Relaxed structures: amorphous SiO2/HfO2 with an oxide layer of 75% Te and 25% Mo

Each slab has the added oxide between SiO2 below and HfO2 above. Learned potentials melted, quenched and relaxed it. DFT then relaxed only its middle, for up to 12 steps.

A slab (Hf24Mo2O114Si24Te6), relaxed in r2SCAN:
170
Lattice="10.5 0 0 0 10.5 0 0 0 30" pbc="T T F"
O 4.05 3.231 5.136
O 6.595 4.036 5.209
O 1.349 4.02 5.388
O 7.47 6.649 5.399
O 6.12 1.372 5.545
O 3.249 5.728 5.619
O 5.039 7.69 5.554
Si 5.555 2.891 5.721
O 9.084 4.483 5.807
O 6.96 9.418 5.756
Si 2.902 4.169 5.869
Si 7.578 5.099 5.973
Si 6.583 7.89 6.035
O 8.576 0.774 6.227
Si 0.034 3.964 6.373
Si 3.808 7.034 6.383
Si 7.029 0.372 6.482
O 2.605 8.134 6.493
O 0.534 10.145 6.725
O 0.008 2.388 6.761
Si 9.966 0.881 7.037
O 5.448 2.96 7.327
Si 1.488 8.949 7.378
O 2.979 3.756 7.46
O 6.995 5.216 7.508
O 0.316 5.029 7.564
O 6.71 7.757 7.66
O 4.504 6.445 7.757
O 0.514 7.755 7.934
O 6.599 0.377 8.106
Si 6.077 6.374 8.227
Si 4.164 3.02 8.284
O 2.411 9.719 8.464
O 9.461 0.794 8.567
Si 0.559 6.25 8.575
O 3.743 1.508 8.692
Si 7.929 0.412 9.161
Si 2.66 0.547 9.361
O 1.336 1.473 9.528
O 9.67 6.213 9.467
O 4.497 3.84 9.63
O 1.799 6.184 9.647
O 6.234 6.284 9.821
O 7.75 9.53 10.022
O 7.567 1.58 10.178
O 7.677 4.051 10.26
O 3.216 0.194 10.85
Si 0.527 1.499 10.94
O 9.873 2.623 10.921
Si 6.895 5.291 10.935
Si 8.262 2.748 11.01
Te 6.045 9.376 11.024
O 10.465 0.008 11.144
Si 9.572 6.425 11.073
Si 4.277 3.954 11.236
Si 1.831 5.921 11.287
O 9.88 7.97 11.365
O 2.928 4.77 11.545
O 0.295 5.504 11.664
O 8.109 6.057 11.688
O 5.625 4.716 11.8
O 4.138 2.497 11.914
O 6.179 0.326 12.114
O 1.607 1.842 12.11
Si 3.139 1.209 12.171
Si 10.075 9.336 12.191
O 2.24 7.164 12.256
O 6.604 8.276 12.444
O 7.892 2.785 12.591
O 8.757 9.815 12.93
O 0.775 9.102 13.246
O 3.436 0.417 13.481
Si 1.585 7.755 13.661
Te 6.649 2.272 13.969
Mo 7.152 9.484 13.952
O 0.549 6.63 14.22
O 7.672 0.833 14.579
O 5.555 9.866 14.571
Te 0.162 2.515 14.764
O 2.644 8.188 14.802
O 7.735 8.313 15.008
O 1.145 4.154 15.064
O 7.3 3.522 15.155
O 1.406 1.3 15.311
Hf 3.596 10.092 15.373
Si 0.521 5.631 15.523
O 9.508 5.366 16.047
O 4.248 5.806 16.331
O 9.767 2.551 16.402
O 3.785 1.265 16.469
O 1.407 6.354 16.638
O 4.451 8.787 16.559
Hf 3.179 7.374 16.88
Hf 8.404 3.923 16.975
Te 4.984 4.228 16.976
O 2.003 9.879 16.979
Te 9.392 7.966 17.326
O 6.639 5.128 17.416
Te 2.128 1.24 17.528
O 8.172 9.299 17.648
O 7.147 2.456 17.84
O 4.023 4.215 18.565
O 0.251 8.155 18.644
O 8.636 7.011 18.793
O 0.6 0.44 18.888
O 8.903 4.319 18.857
O 3.106 7.734 18.875
O 3.145 0.423 19.007
O 5.877 0.595 19.094
O 6.016 7.531 19.093
Hf 1.798 9.328 19.382
Hf 6.973 9.334 19.431
O 8.294 0.616 19.521
Hf 7.063 5.771 19.494
Mo 7.017 2.065 19.62
O 6.345 3.884 19.736
Hf 4.356 0.569 20.635
Hf 10.016 0.781 20.579
O 0.408 2.523 20.613
Hf 9.906 4.213 20.646
O 0.416 5.891 20.589
Hf 4.412 7.487 20.557
Hf 9.821 7.526 20.623
Hf 4.391 4.104 20.674
O 5.485 9.303 20.828
O 5.626 5.871 20.892
O 8.221 8.932 20.924
O 0.381 9.328 20.884
O 5.753 2.057 21.004
O 8.344 2.497 20.99
O 3.206 5.742 21.049
O 3.02 9.309 21.043
O 3.271 2.367 21.058
O 8.371 5.835 21.061
O 4.258 0.56 22.717
O 9.506 0.56 22.71
O 4.255 4.056 22.718
O 9.504 4.057 22.712
O 4.253 7.554 22.711
O 9.502 7.556 22.706
O 1.728 0.559 22.911
O 6.974 0.555 22.907
O 1.725 4.057 22.911
O 6.974 4.054 22.91
O 1.721 7.557 22.9
O 6.972 7.556 22.9
Hf 2.841 2.309 23.201
Hf 8.09 2.306 23.195
Hf 2.838 5.809 23.195
Hf 8.088 5.806 23.189
Hf 2.838 9.306 23.193
Hf 8.088 9.306 23.187
Hf 0.252 0.556 24.298
Hf 5.503 0.553 24.302
Hf 0.25 4.057 24.3
Hf 5.502 4.055 24.303
Hf 0.249 7.556 24.292
Hf 5.502 7.554 24.295
O 1.395 2.307 24.725
O 4.204 2.309 24.681
O 6.647 2.303 24.721
O 9.453 2.309 24.672
O 1.394 5.809 24.719
O 4.203 5.809 24.672
O 6.646 5.807 24.717
O 9.451 5.812 24.668
O 1.396 9.303 24.717
O 4.205 9.305 24.667
O 6.648 9.302 24.717
O 9.454 9.307 24.663

A slab (Hf24Mo2O114Si24Te6), relaxed in r2SCAN:
170
Lattice="10.5 0 0 0 10.5 0 0 0 30" pbc="T T F"
O 5.556 5.339 5.122
O 2.915 6.08 5.149
O 4.749 7.971 5.242
O 3.831 10.454 5.161
O 6.627 9.704 5.265
O 1.243 9.675 5.396
Si 4.431 6.442 5.627
O 7.293 3.114 5.674
O 9.223 9.119 5.664
Si 5.069 9.499 5.701
O 1.045 4.351 5.783
O 0.517 7.113 5.781
Si 2.395 0.167 5.959
O 1.891 1.73 6.014
Si 1.555 5.878 6.038
O 9.864 2.401 6.085
Si 6.113 4.17 6.12
Si 0.204 8.68 6.173
Si 7.862 9.688 6.342
Si 0.844 2.901 6.519
O 4.822 3.277 6.593
Si 8.362 2.306 6.651
O 8.015 0.734 6.83
O 4.457 6.346 7.241
O 5.171 9.845 7.3
O 2.683 10.059 7.446
O 6.718 4.893 7.459
O 1.917 5.953 7.619
O 7.599 8.615 7.557
O 0.293 8.938 7.779
O 8.348 3.036 8.122
O 0.941 3.118 8.132
Si 4.509 2.993 8.172
Si 3.371 5.82 8.304
Si 4.021 10.445 8.282
O 3.85 1.557 8.371
Si 7.117 3.914 8.703
O 3.652 4.265 8.722
O 5.893 2.904 9.002
Si 7.661 8.251 9.113
O 9.134 7.574 9.331
Si 0.009 8.457 9.29
O 3.59 6.753 9.576
O 6.565 7.2 9.638
Si 0.86 3.317 9.739
O 4.279 9.816 9.712
O 1.113 7.545 10.015
O 7.353 4.748 10.062
O 0.975 4.889 10.079
O 7.618 9.565 10.081
O 10.229 9.815 10.155
O 2.032 2.435 10.451
O 9.979 2.8 10.454
Si 6.708 6.056 10.794
Si 1.073 6.227 10.984
Si 8.875 9.867 11.072
Si 3.86 6.724 11.171
Si 3.997 9.771 11.297
O 5.208 5.836 11.402
O 2.564 10.497 11.538
O 8.705 0.834 11.721
O 4.062 8.229 11.727
Si 2.118 1.533 11.801
O 2.483 6.138 11.802
Si 9.722 2.082 11.881
O 10.314 6.364 11.964
O 7.684 6.488 11.986
O 5.117 0.129 12.112
O 9.012 8.738 12.218
O 0.638 1.521 12.457
Si 9.034 7.144 12.602
O 3.229 2.204 12.785
O 9.103 3.078 13.015
Te 4.848 1.436 13.52
O 9.11 7.036 14.173
O 4.222 0.424 14.859
O 0.658 3.252 14.856
Mo 9.383 3.266 14.873
O 3.167 7.233 14.869
O 8.709 4.813 15.302
O 8.392 1.95 15.485
Te 9.637 9.542 15.626
O 0.468 8.242 15.759
Hf 9.621 6.599 16.075
Mo 2.83 6.492 16.347
O 1.708 1.482 16.407
O 3.741 5.034 16.368
O 1.056 5.835 16.482
O 8.504 8.328 16.452
Te 1.473 3.324 16.948
O 10.073 3.332 17.049
O 10.274 10.383 17.174
Te 6.856 1.933 17.448
Te 2.107 10.484 17.515
O 3.487 7.529 17.707
O 7.958 0.527 17.85
O 8.945 6.099 17.917
O 3.783 0.796 17.955
O 7.714 3.471 17.982
O 1.202 3.17 18.918
Hf 9.507 3.816 19.044
O 1.159 0.611 19.053
Hf 9.516 10.487 19.163
O 6.128 1.703 19.314
O 0.328 8.684 19.288
O 8.308 8.842 19.303
O 2.971 5.442 19.351
O 5.57 8.902 19.44
O 5.412 5.494 19.473
Hf 9.492 7.194 19.527
O 0.098 5.456 19.575
Hf 4.13 7.346 19.672
Hf 4.507 0.22 19.757
O 9.333 1.946 19.817
Te 4.15 3.932 19.771
O 3.104 9.226 19.809
O 8.033 3.948 20.609
O 3.212 1.306 20.715
Hf 1.375 1.974 20.781
Hf 1.538 5.412 20.942
O 8.019 6.973 20.901
Hf 1.474 8.86 20.94
Hf 6.975 8.904 20.864
O 8.194 0.113 20.981
Hf 7.362 1.906 20.98
Hf 6.754 5.451 20.995
O 2.713 7.167 21.105
O 2.853 3.786 21.184
O 5.503 3.68 21.319
O 0.452 0.157 21.382
O 5.726 0.21 21.416
O 0.317 3.679 21.419
O 0.215 7.223 21.402
O 5.505 7.222 21.399
O 1.469 1.943 23.042
O 6.719 1.943 23.04
O 1.47 5.444 23.044
O 6.72 5.445 23.042
O 1.473 8.938 23.047
O 6.721 8.941 23.043
O 9.442 1.942 23.235
O 4.192 1.951 23.236
O 9.443 5.446 23.238
O 4.191 5.454 23.238
O 4.192 8.949 23.238
O 9.444 8.943 23.238
Hf 0.058 0.194 23.525
Hf 5.308 0.199 23.524
Hf 0.057 3.695 23.525
Hf 5.307 3.702 23.524
Hf 0.061 7.195 23.53
Hf 5.31 7.2 23.526
Hf 2.722 1.95 24.626
Hf 7.97 1.943 24.625
Hf 7.973 5.444 24.627
Hf 2.722 5.45 24.63
Hf 2.725 8.947 24.631
Hf 7.973 8.943 24.627
O 1.427 0.199 25
O 3.868 0.201 25.049
O 6.675 0.198 24.999
O 9.117 0.193 25.049
O 1.426 3.7 25
O 6.676 3.698 24.998
O 9.117 3.692 25.048
O 1.431 7.194 25.006
O 6.681 7.195 25
O 3.869 3.701 25.05
O 3.874 7.202 25.057
O 9.122 7.195 25.055

A slab (Hf24Mo2O114Si24Te6), relaxed in r2SCAN:
170
Lattice="10.5 0 0 0 10.5 0 0 0 30" pbc="T T F"
O 7.792 6.409 5.15
O 9.318 0.576 5.263
O 4.4 3.028 5.34
O 6.5 4.325 5.303
O 5.131 6.697 5.258
O 0.735 9.336 5.287
O 9.634 3.344 5.434
O 1.735 3.892 5.525
O 2.828 7.731 5.547
O 7.236 1.981 5.589
O 10.344 5.91 5.641
Si 6.416 5.857 5.724
Si 8.843 1.992 5.924
Si 5.953 2.95 5.905
O 9.013 8.357 5.903
Si 0.259 4.372 6.044
Si 9.833 9.723 6
Si 9.035 6.769 6.105
Si 2.049 9.017 6.145
Si 3.193 3.701 6.253
O 2.794 10.474 6.252
Si 3.943 6.858 6.36
O 3.531 5.275 6.734
O 3.059 2.506 7.375
O 6.294 5.914 7.354
O 9.304 1.963 7.493
O 5.747 2.725 7.494
Si 2.815 0.906 7.605
O 4.352 7.884 7.597
O 1.593 8.544 7.628
O 9.842 10.011 7.6
O 0.318 4.396 7.672
O 8.743 6.346 7.678
Si 10.226 0.905 8.327
O 1.346 0.961 8.296
O 3.918 0.04 8.49
Si 7.461 5.685 8.456
O 7.516 4.09 8.773
Si 4.333 8.953 8.859
Si 6.184 3.178 8.963
O 1.587 6.372 9.011
Si 0.731 5.009 9.079
Si 1.695 7.976 9.121
O 6.379 1.78 9.721
O 5.752 8.825 9.68
O 5.113 4.053 9.846
O 6.985 6.466 9.755
O 3.116 8.401 9.784
O 9.707 1.017 9.889
O 1.639 3.917 9.853
O 9.905 5.301 9.977
O 0.517 8.643 9.954
O 8.41 8.572 10.165
Si 6.939 7.95 10.39
Si 9.814 8.542 11.004
Si 6.164 1.398 11.274
Si 1.882 3.772 11.443
O 4.849 0.421 11.505
Si 9.239 0.831 11.475
Si 4.946 4.12 11.475
Si 9.911 5.576 11.577
O 7.579 0.752 11.663
O 2.005 2.151 11.683
O 3.373 4.299 11.845
O 10.095 7.178 11.868
O 9.783 9.85 11.927
O 5.635 2.749 12.039
O 6.845 7.604 11.991
O 8.406 5.309 12.107
O 0.678 4.671 12.155
O 5.72 5.315 12.2
Mo 3.198 0.861 12.353
O 9.785 1.944 12.487
O 2.366 9.918 12.537
Si 7.058 6.095 12.621
O 3.556 1.411 13.914
O 8.54 3.6 14.217
O 7.185 6.191 14.241
O 8.589 0.528 14.262
Mo 9.394 2.139 14.51
O 0.767 2.337 14.86
O 6.108 0.792 15.111
Te 7.227 9.703 15.06
Te 8.848 6.106 15.267
O 5.487 8.972 15.746
Te 4.539 0.162 16.129
O 8.221 7.626 16.175
O 9.011 2.026 16.283
O 4.624 2.217 16.631
Te 1.755 2.373 16.559
O 8.376 4.963 16.648
O 7.846 10.08 16.818
O 0.303 6.405 16.87
Te 6.029 3.372 17.081
O 1.83 9.04 17.124
O 0.932 3.884 17.188
O 0.812 0.96 17.378
O 4.866 4.771 17.518
Te 1.943 7.208 17.621
O 5.023 10.467 17.91
Hf 9.058 1.09 18.15
Hf 8.204 8.344 18.087
Hf 9.884 4.938 18.153
O 9.625 9.608 18.526
O 9.301 3.082 18.729
O 8.858 6.659 18.895
Hf 1.119 9.903 18.895
O 6.195 3.177 18.99
O 0.822 7.75 19.072
O 3.486 8.112 19.137
O 3.207 2.7 19.154
O 6.567 8.287 19.218
O 7.547 0.888 19.355
Hf 4.317 4.34 19.499
Hf 4.882 9.477 19.615
O 2.751 5.538 19.674
O 0.027 1.065 19.751
O 0.081 4.926 20.037
O 2.665 10.454 19.983
Hf 10.231 2.869 20.619
O 5.197 5.82 20.593
Hf 6.64 1.982 20.721
O 5.111 0.603 20.778
Hf 3.231 1.685 20.828
Hf 3.273 7.033 20.847
Hf 10.027 6.83 20.854
Hf 6.914 6.891 20.916
O 4.854 3.111 21.225
O 8.38 2.844 21.348
O 8.367 5.675 21.255
O 8.56 8.225 21.258
O 4.947 8.29 21.332
O 1.588 2.849 21.369
O 1.452 7.831 21.392
O 3.218 1.757 22.977
O 6.719 1.757 22.979
O 10.221 1.756 22.977
O 3.221 7.008 22.969
O 6.722 7.008 22.971
O 10.221 7.007 22.969
O 3.218 4.282 23.164
O 6.719 4.284 23.166
O 10.221 4.283 23.167
O 3.226 9.536 23.166
O 6.724 9.537 23.163
O 10.22 9.534 23.167
Hf 1.473 8.42 23.45
Hf 4.974 8.42 23.45
Hf 1.469 3.165 23.459
Hf 4.968 3.168 23.456
Hf 8.469 3.168 23.458
Hf 8.471 8.419 23.452
Hf 3.223 0.503 24.56
Hf 6.722 0.503 24.56
Hf 10.221 0.503 24.561
Hf 3.22 5.756 24.552
Hf 6.721 5.756 24.554
Hf 10.222 5.755 24.554
O 1.468 1.796 24.935
O 4.966 1.8 24.933
O 8.473 1.798 24.933
O 1.469 7.048 24.922
O 8.473 7.049 24.926
O 4.971 7.051 24.924
O 1.471 4.606 24.984
O 4.968 4.61 24.978
O 8.47 4.608 24.982
O 1.474 9.854 24.98
O 4.976 9.856 24.982
O 8.469 9.855 24.985

A slab (Hf24Mo2O114Si24Te6), relaxed in r2SCAN:
170
Lattice="10.5 0 0 0 10.5 0 0 0 30" pbc="T T F"
O 3.676 7.601 5.113
O 3.082 10.198 5.247
O 5.307 5.463 5.328
O 2.122 2.226 5.409
O 2.661 4.949 5.403
O 0.123 4.007 5.605
O 5.762 9.239 5.62
Si 3.829 6.07 5.71
O 0.396 0.261 5.838
Si 4.127 9.036 5.792
O 7.866 4.524 5.862
O 7.292 7.121 5.853
O 8.358 9.813 5.917
Si 1.979 0.696 5.985
O 8.884 2.026 5.963
Si 1.704 3.715 5.966
Si 6.698 5.622 6.209
Si 9.169 3.607 6.287
Si 7.172 8.71 6.286
Si 9.377 0.523 6.415
O 3.804 6.419 7.293
O 4.008 9.13 7.409
O 2.336 0.606 7.58
O 1.901 3.538 7.569
O 6.119 5.39 7.761
O 9.402 3.874 7.872
O 7.287 8.563 7.92
O 9.405 0.626 8.042
O 8.967 6.445 8.156
Si 3.455 10.267 8.404
Si 4.685 5.792 8.484
Si 9.754 5.168 8.777
O 0.86 5.498 8.829
Si 8.414 7.812 8.83
O 4.608 0.813 8.927
Si 2.068 4.333 8.935
O 3.632 4.755 9.162
Si 8.87 0.044 9.431
O 7.311 0.444 9.35
O 9.385 8.969 9.355
O 4.999 6.907 9.581
O 2.745 9.601 9.713
Si 5.826 0.444 9.991
O 1.772 3.188 10.005
O 7.495 7.397 10.156
O 9.225 4.83 10.285
O 5.598 9.371 10.345
Si 5.952 7.813 10.516
O 9.435 0.603 10.825
O 5.803 1.47 11.229
Si 2.585 10.013 11.276
O 3.003 1.103 11.378
Si 2.155 2.499 11.405
Te 8.048 4.705 11.782
O 1.045 9.941 11.79
O 8.063 2.765 11.874
Si 10.497 0.656 12.04
O 0.721 2.09 11.994
O 5.555 7.445 12.04
O 2.893 3.644 12.245
O 3.415 9.011 12.232
O 3.2 6.344 12.372
Si 4.111 7.639 12.785
O 7.757 9.557 12.821
O 9.488 4.762 12.901
Te 6.796 1.791 12.99
O 8.041 6.851 13.018
Si 2.759 4.985 13.132
O 5.965 3.454 13.382
O 9.93 0.578 13.554
O 1.28 5.21 13.697
Mo 8.172 8.304 13.908
Si 10.403 4.601 14.271
O 3.76 4.724 14.362
O 4.334 7.702 14.366
O 0.087 3.01 14.459
O 9.96 8.351 14.468
O 8.09 2.068 14.626
Si 9.661 1.703 14.729
O 6.332 5.675 15.039
Te 5.288 4.163 15.29
O 7.03 8.32 15.296
O 9.684 5.281 15.515
Te 0.903 8.704 15.693
O 1.595 6.998 15.77
O 4.926 10.328 15.811
Hf 5.348 7.298 16.044
O 10.314 1.232 16.148
O 1.562 4.202 16.393
O 2.908 1.686 16.662
O 4.395 5.414 16.656
Te 8.399 6.013 16.974
Mo 4.502 0.919 17.052
Hf 1.022 2.526 17.155
Hf 2.47 5.774 17.178
O 10.369 8.551 17.188
O 5.818 2.066 17.335
O 7.74 4.302 17.339
O 3.871 7.825 17.282
O 6.543 6.777 17.777
O 10.028 3.139 18.486
O 4.271 0.007 18.588
O 9.419 6.168 18.611
O 1.833 7.045 18.742
O 2.336 4.603 18.839
Hf 7.353 2.99 18.907
O 1.721 9.645 19.045
Hf 3.418 8.442 19.125
O 8.169 1.252 19.192
O 1.607 2.047 19.194
Hf 0.135 8.228 19.277
O 8.88 9.002 19.3
O 5.614 4.435 19.406
O 5.421 8.577 19.618
Te 4.182 3.033 19.697
Hf 5.834 6.561 19.671
Si 0.255 2.782 19.884
O 5.84 1.982 20.064
O 3.81 6.708 20.251
Hf 8.844 0.001 20.533
O 8.108 3.902 20.47
Hf 2.074 5.647 20.495
Hf 1.83 0.408 20.647
Hf 9.051 5.636 20.642
Hf 5.291 10.484 20.605
O 7.412 6.655 20.746
O 10.423 1.504 20.833
O 0.289 6.738 20.763
O 3.606 1.453 20.862
O 0.378 4.096 20.875
O 3.475 9.479 21.045
O 3.483 4.103 21.109
O 0.228 9.468 21.067
O 7.088 9.83 21.181
O 1.908 0.111 22.738
O 5.408 0.113 22.732
O 8.899 0.113 22.734
O 1.91 5.362 22.742
O 5.412 5.365 22.744
O 8.901 5.363 22.746
O 1.912 2.833 22.931
O 5.409 2.836 22.936
O 8.907 2.837 22.934
O 1.911 8.083 22.934
O 5.413 8.083 22.937
O 8.91 8.083 22.934
Hf 0.16 3.95 23.223
Hf 3.661 3.95 23.225
Hf 7.158 3.953 23.228
Hf 0.159 9.198 23.219
Hf 3.663 9.197 23.218
Hf 7.16 9.199 23.218
Hf 1.91 1.361 24.321
Hf 5.408 1.359 24.321
Hf 8.906 1.362 24.32
Hf 1.911 6.613 24.326
Hf 5.412 6.612 24.33
Hf 8.909 6.613 24.33
O 0.152 0.066 24.691
O 3.662 0.063 24.691
O 7.155 0.066 24.692
O 0.161 2.506 24.743
O 0.161 5.316 24.698
O 3.66 5.315 24.7
O 7.157 5.316 24.708
O 0.161 7.759 24.748
O 3.661 7.758 24.748
O 3.657 2.505 24.75
O 7.158 2.508 24.75
O 7.163 7.761 24.752

A slab (Hf24Mo2O114Si24Te6), relaxed in r2SCAN:
170
Lattice="10.5 0 0 0 10.5 0 0 0 30" pbc="T T F"
O 2.317 4.683 5.077
O 10.159 4.002 5.24
O 4.77 3.497 5.271
O 4.715 6.122 5.348
O 7.372 3.883 5.63
Si 3.841 4.795 5.67
O 1.594 2.268 5.851
Si 1.159 3.825 5.866
O 6.919 7.622 5.882
O 6.469 1.469 6.103
O 2.811 0.039 6.224
Si 6.066 3.047 6.154
Si 8.874 3.632 6.191
O 8.157 9.908 6.224
Si 5.41 7.195 6.358
O 4.389 8.449 6.426
O 8.982 2.022 6.485
O 9.612 7.793 6.638
Si 7.846 0.887 6.781
Si 8.081 8.376 6.766
Si 2.26 1.358 7
Si 3.17 9.232 7.117
O 3.602 4.779 7.269
O 1.856 8.238 7.284
O 1.033 4.197 7.453
O 8.996 4.578 7.514
O 5.712 3.369 7.726
O 3.384 2.216 7.812
Si 0.318 7.854 7.759
O 5.585 6.609 7.873
O 1.217 0.791 8.103
Si 4.162 3.597 8.211
O 7.567 8.204 8.325
O 7.768 0.681 8.366
Si 10.361 4.846 8.367
O 0.245 6.421 8.533
O 3.718 9.927 8.493
O 10.392 9.069 8.735
Si 6.716 6.97 8.993
Si 0.509 10.461 9.276
O 7.346 5.53 9.389
O 5.643 0.677 9.588
Si 7.111 1.271 9.734
O 3.946 3.961 9.737
O 10.306 4.13 9.822
O 7.247 2.899 9.934
Si 4.308 10.387 9.918
O 9.917 0.912 9.951
O 6.219 7.546 10.417
O 1.522 10.18 10.496
Si 7.193 4.408 10.559
O 4.232 9.056 10.837
O 3.632 0.974 10.911
O 3.934 6.356 10.918
O 7.711 0.623 11.099
Si 4.235 4.771 11.097
Si 4.848 7.65 11.247
Si 9.261 0.949 11.433
Si 9.857 3.947 11.378
O 5.818 4.589 11.412
Si 2.231 0.62 11.608
O 8.442 4.728 11.57
O 1.602 2.088 11.86
O 9.432 2.478 11.903
O 3.27 4.173 12.236
O 0.584 7.91 12.237
O 0.584 4.386 12.359
O 9.88 10.48 12.54
Si 1.889 3.462 12.662
O 5.091 7.674 12.864
O 2.23 10.253 12.983
Te 0.57 9.204 13.442
O 2.045 2.976 14.226
O 2.679 7.861 14.511
Te 4.486 8.44 14.493
O 6.865 5.183 14.725
O 9.561 6.017 14.822
O 6.419 10.466 14.855
O 4.491 4.221 15.111
Te 8.583 4.459 15.108
O 2.098 5.42 15.094
O 4.965 6.872 15.405
Si 5.545 5.355 15.684
Te 2.82 3.652 15.807
O 3.688 1.755 16.065
O 0.519 7.934 16.136
Te 2.119 6.898 16.29
O 2.819 9.608 16.511
O 8.554 10.064 16.542
Mo 6.89 10.49 16.519
Te 9.465 6.82 16.84
O 8.633 4.87 16.937
O 6.539 1.647 17.199
O 5.797 5.226 17.214
O 0.58 5.705 17.209
O 5.867 9.095 17.2
Mo 2.917 0.642 17.284
O 1.364 1.565 17.335
O 4.262 0.639 18.566
O 9.846 7.176 18.85
O 4.684 3.535 18.998
O 4.662 7.015 19.006
O 7.216 7.005 19.016
O 9.974 0.035 19.11
O 9.993 3.528 19.061
O 1.969 3.622 19.111
O 7.205 3.59 19.139
O 1.865 7.123 19.136
O 1.99 10.393 19.066
Hf 5.991 1.941 19.233
Hf 5.976 8.606 19.207
O 6.992 10.496 19.18
Hf 5.861 5.266 19.254
Hf 0.585 1.839 19.369
Hf 0.7 5.237 19.375
Hf 0.619 8.836 19.529
Hf 3.321 7.074 20.549
O 4.438 8.968 20.53
Hf 3.331 0.142 20.617
Hf 8.494 0.057 20.581
Hf 3.365 3.561 20.573
Hf 8.566 3.568 20.591
Hf 8.483 7.033 20.605
O 9.713 5.372 20.743
O 4.501 1.775 20.81
O 9.655 1.796 20.844
O 4.435 5.308 20.793
O 9.679 8.752 20.891
O 1.897 1.781 20.975
O 7.177 1.814 21.002
O 1.93 5.344 21.028
O 7.166 5.344 21.028
O 7.149 8.721 21.008
O 1.919 8.84 21.081
O 3.062 0.061 22.699
O 8.313 0.054 22.707
O 3.06 3.562 22.703
O 8.311 3.56 22.706
O 3.056 7.07 22.701
O 8.308 7.059 22.705
O 0.536 0.062 22.894
O 5.788 0.06 22.9
O 0.535 3.563 22.895
O 5.787 3.561 22.9
O 0.531 7.063 22.895
O 5.783 7.061 22.897
Hf 1.653 1.812 23.184
Hf 6.903 1.81 23.193
Hf 1.649 5.314 23.186
Hf 6.899 5.313 23.191
Hf 1.652 8.812 23.183
Hf 6.901 8.811 23.19
Hf 4.315 0.059 24.285
Hf 9.57 0.058 24.286
Hf 4.315 3.56 24.287
Hf 9.567 3.56 24.288
Hf 4.312 7.062 24.285
Hf 9.565 7.061 24.287
O 0.216 1.81 24.708
O 3.024 1.813 24.656
O 5.464 1.81 24.713
O 8.276 1.812 24.662
O 0.214 5.311 24.71
O 3.02 5.316 24.657
O 5.461 5.311 24.713
O 8.274 5.313 24.661
O 0.216 8.811 24.71
O 3.023 8.817 24.657
O 5.463 8.809 24.713
O 8.274 8.81 24.663
